Relaxed structures: Fm-3m Au(111) on R-3m RbLaO2(0001)

7 cells of Au(111) on 4 of RbLaO2(0001), with [12-3] along [1-210]; the film is strained by −3.2% and −3.2% in the plane and +4.3% along its normal. The learned potential PET-MAD placed the film on the substrate, for up to three pairs of terminations. DFT then relaxed up to 6 Å on each side of the interface, with the rest of the substrate held and the rest of the film rigid, and the same atoms of each slab alone.

The interface (Au35La12O24Rb12), relaxed in r2SCAN+rVV10:
83
Lattice="-7.4447 0 0 3.7224 -6.4473 0 0 0 46.08" pbc="T T F"
Rb -2.057 -3.338 6.874
Rb -3.918 -0.114 6.874
O -0.117 -4.365 8.643
O -1.978 -1.141 8.643
O -3.67 -4.267 8.835
O -5.531 -1.044 8.835
La 1.859 -5.37 9.768
La -0.002 -2.147 9.768
La -1.881 -5.38 10.001
La -3.742 -2.157 10.001
O 0.04 -6.423 11.143
O 1.795 -3.263 11.061
O -1.821 -3.199 11.143
O -0.067 -0.04 11.061
Rb -3.722 -4.298 13.114
Rb 0 -4.298 13.114
Rb -5.583 -1.075 13.114
Rb -1.861 -1.075 13.114
O -1.861 -5.373 15.168
O 1.861 -5.373 15.168
O -3.722 -2.149 15.168
O 0 -2.149 15.168
La -1.861 -3.224 16.359
La 1.861 -3.224 16.359
La -3.722 0 16.359
La 0 0 16.359
O -3.722 -4.298 17.551
O 0 -4.298 17.551
O -5.583 -1.075 17.551
O -1.861 -1.075 17.551
Rb -1.861 -5.373 19.605
Rb 1.861 -5.373 19.605
Rb -3.722 -2.149 19.605
Rb 0 -2.149 19.605
O -1.908 -3.252 21.571
O -3.768 -0.028 21.568
O -3.658 -6.412 21.665
O -5.519 -3.19 21.665
La 0.011 -4.295 22.722
La -1.851 -1.071 22.722
La -3.726 -4.303 22.976
La -5.587 -1.08 22.967
O 1.79 -5.417 23.856
O -0.066 -2.191 23.851
O -1.744 -5.308 24.025
O -3.605 -2.086 24.025
Rb 0.163 -6.36 25.9
Rb -1.661 -3.118 25.899
Au -3.218 -5.67 29.098
Au 2.094 -3.832 29.1
Au -0.027 -1.986 29.129
Au -4.821 -1.068 29.147
Au -0.562 -4.748 29.151
Au -2.699 -2.906 29.194
Au -2.148 -0.146 29.163
Au -0.027 -6.319 31.683
Au 2.634 -5.393 31.668
Au -2.155 -4.48 31.68
Au 0.506 -3.555 31.671
Au -4.288 -2.634 31.682
Au -1.619 -1.713 31.688
Au -6.411 -0.789 31.671
Au -1.633 -6.067 34.138
Au 1.026 -5.146 34.138
Au -3.76 -4.225 34.138
Au -1.101 -3.304 34.138
Au -5.887 -2.383 34.138
Au -3.228 -1.462 34.138
Au -0.569 -0.541 34.138
Au -3.228 -5.764 36.624
Au -0.569 -4.843 36.624
Au 2.09 -3.921 36.624
Au -2.696 -3 36.624
Au -0.037 -2.079 36.624
Au -4.823 -1.158 36.624
Au -2.164 -0.237 36.624
Au -0.036 -6.373 39.174
Au 2.622 -5.452 39.174
Au -2.163 -4.531 39.174
Au 0.495 -3.61 39.174
Au -4.29 -2.689 39.174
Au -1.632 -1.768 39.174
Au -6.418 -0.847 39.174

The strained slab of Fm-3m Au(111) alone (Au35), relaxed in r2SCAN+rVV10:
35
Lattice="-7.4447 0 0 3.7224 -6.4473 0 0 0 24" pbc="T T F"
Au -3.216 -5.694 7.009
Au -0.557 -4.772 7.009
Au 2.102 -3.852 7.009
Au -2.684 -2.93 7.009
Au -0.025 -2.009 7.009
Au -4.811 -1.089 7.008
Au -2.152 -0.167 7.01
Au -0.025 -6.288 9.542
Au 2.634 -5.367 9.543
Au -2.152 -4.446 9.542
Au 0.507 -3.525 9.542
Au -4.279 -2.604 9.542
Au -1.62 -1.683 9.543
Au -6.406 -0.762 9.542
Au -1.622 -5.975 12.005
Au 1.037 -5.054 12.005
Au -3.749 -4.133 12.005
Au -1.091 -3.212 12.005
Au -5.876 -2.291 12.005
Au -3.217 -1.37 12.005
Au -0.559 -0.449 12.005
Au -3.217 -5.672 14.491
Au -0.558 -4.75 14.491
Au 2.101 -3.829 14.491
Au -2.685 -2.908 14.491
Au -0.026 -1.987 14.491
Au -4.812 -1.066 14.491
Au -2.154 -0.145 14.491
Au -0.026 -6.281 17.041
Au 2.633 -5.36 17.041
Au -2.153 -4.439 17.041
Au 0.506 -3.518 17.041
Au -4.28 -2.597 17.041
Au -1.621 -1.676 17.041
Au -6.407 -0.755 17.041
